Relaxed structures: V2Pt

Films of V2Pt were cut with (001), (110) or (101) faces. Each has the bulk's composition, and bare surfaces. Indices refer to the conventional cell of the ordered crystal (I4/mmm). On the cubic axes of the simpler crystal in which V and Pt aren't told apart, (001) is of the type {100}, (110) is of the type {100} and (101) is of the type {331}. The in-plane lattice was held at the bulk's, and all atoms relaxed.

V2Pt (I4/mmm), relaxed in r2SCAN:
{"group": "I4/mmm", "cell": {"a": 2.654, "c": 11.886}, "sites": [["Pt", "2a", 0, 0, 0], ["V", "4e", 0, 0, 0.3343]]}

V2Pt (I4/mmm), relaxed in PBEsol:
{"group": "I4/mmm", "cell": {"a": 2.642, "c": 11.785}, "sites": [["Pt", "2a", 0, 0, 0], ["V", "4e", 0, 0, 0.3337]]}

The (001) surface of V2Pt (I4/mmm), 11.8 Å film, relaxed in r2SCAN:
6
Lattice="2.6534 0 0 0 2.6534 0 0 0 22.8148" pbc="T T F"
V 0 0 6.492
Pt 1.327 1.327 8.418
V 0 0 10.399
V 1.327 1.327 12.416
Pt 0 0 14.397
V 1.327 1.327 16.323

The (001) surface of V2Pt (I4/mmm), 11.8 Å film, relaxed in PBEsol:
6
Lattice="2.6421 0 0 0 2.6421 0 0 0 22.8148" pbc="T T F"
V 0 0 6.526
Pt 1.321 1.321 8.444
V 0 0 10.409
V 1.321 1.321 12.405
Pt 0 0 14.37
V 1.321 1.321 16.289

The (110) surface of V2Pt (I4/mmm), 9.3 Å film, relaxed in r2SCAN:
15
Lattice="3.7525 0 0 -1.8762 5.9445 0 0 0 20.4702" pbc="T T F"
Pt 1.876 0 6.446
V 0 2.049 6.759
V 1.876 3.895 6.759
Pt 0 0 8.336
V 1.876 1.96 8.409
V 0 3.985 8.409
Pt 1.876 0 10.235
V 0 1.986 10.235
V 1.876 3.958 10.235
Pt 0 0 12.134
V 1.876 1.96 12.062
V 0 3.985 12.062
V 0 2.049 13.711
V 1.876 3.895 13.711
Pt 1.876 0 14.024

The (110) surface of V2Pt (I4/mmm), 9.3 Å film, relaxed in PBEsol:
15
Lattice="3.7365 0 0 -1.8682 5.8923 0 0 0 20.4702" pbc="T T F"
Pt 1.868 0 6.473
V 0 2.034 6.757
V 1.868 3.858 6.757
Pt 0 0 8.345
V 1.868 1.947 8.413
V 0 3.946 8.413
Pt 1.868 0 10.235
V 0 1.971 10.235
V 1.868 3.921 10.235
Pt 0 0 12.125
V 1.868 1.947 12.058
V 0 3.946 12.058
V 0 2.034 13.713
V 1.868 3.858 13.713
Pt 1.868 0 13.998

The (101) surface of V2Pt (I4/mmm), 12.9 Å film, relaxed in r2SCAN:
15
Lattice="2.6534 0 0 -1.3267 6.0907 0 0 0 25.0296" pbc="T T F"
V 0 4.291 6.84
Pt 0 0.447 7.296
V 1.327 2.716 8.16
V 0 5.043 9.096
Pt 0 1.265 9.907
V 1.327 3.428 10.831
V 0 5.619 11.597
Pt 0 1.746 12.515
V 1.327 3.963 13.432
V 1.327 0.064 14.198
Pt 0 2.227 15.123
V 1.327 4.54 15.933
V 1.327 0.776 16.87
Pt 0 3.045 17.734
V 1.327 5.291 18.189

The (101) surface of V2Pt (I4/mmm), 12.9 Å film, relaxed in PBEsol:
15
Lattice="2.6421 0 0 -1.321 6.0386 0 0 0 25.0296" pbc="T T F"
V 0 4.231 6.859
Pt 0 0.43 7.329
V 1.321 2.683 8.178
V 0 4.988 9.125
Pt 0 1.236 9.922
V 1.321 3.392 10.834
V 0 5.565 11.606
Pt 0 1.731 12.515
V 1.321 3.936 13.424
V 1.321 0.07 14.195
Pt 0 2.226 15.107
V 1.321 4.513 15.904
V 1.321 0.779 16.851
Pt 0 3.032 17.701
V 1.321 5.27 18.171
